Relaxed crystal structures

LuRu2In (Fm-3m), relaxed in r2SCAN:
{"group": "Fm-3m", "cell": {"a": 6.523}, "sites": [["Lu", "4a", 0, 0, 0], ["Ru", "8c", 0.25, 0.25, 0.25], ["In", "4b", 0.5, 0.5, 0.5]]}

Ru2ZrIn (Fm-3m), relaxed in r2SCAN:
{"group": "Fm-3m", "cell": {"a": 6.451}, "sites": [["Zr", "4a", 0, 0, 0], ["Ru", "8c", 0.25, 0.25, 0.25], ["In", "4b", 0.5, 0.5, 0.5]]}

Ru2HfIn (Fm-3m), relaxed in r2SCAN:
{"group": "Fm-3m", "cell": {"a": 6.418}, "sites": [["Hf", "4a", 0, 0, 0], ["Ru", "8c", 0.25, 0.25, 0.25], ["In", "4b", 0.5, 0.5, 0.5]]}

Ti2ZnIn (Fm-3m), relaxed in r2SCAN:
{"group": "Fm-3m", "cell": {"a": 6.515}, "sites": [["Zn", "4a", 0, 0, 0], ["Ti", "8c", 0.25, 0.25, 0.25], ["In", "4b", 0.5, 0.5, 0.5]]}

Rh2CdIn (Fm-3m), relaxed in r2SCAN:
{"group": "Fm-3m", "cell": {"a": 6.389}, "sites": [["Cd", "4a", 0, 0, 0], ["Rh", "8c", 0.25, 0.25, 0.25], ["In", "4b", 0.5, 0.5, 0.5]]}

Ru2ZrIn (Fm-3m), relaxed in PBEsol:
{"group": "Fm-3m", "cell": {"a": 6.406}, "sites": [["Zr", "4a", 0, 0, 0], ["Ru", "8c", 0.25, 0.25, 0.25], ["In", "4b", 0.5, 0.5, 0.5]]}
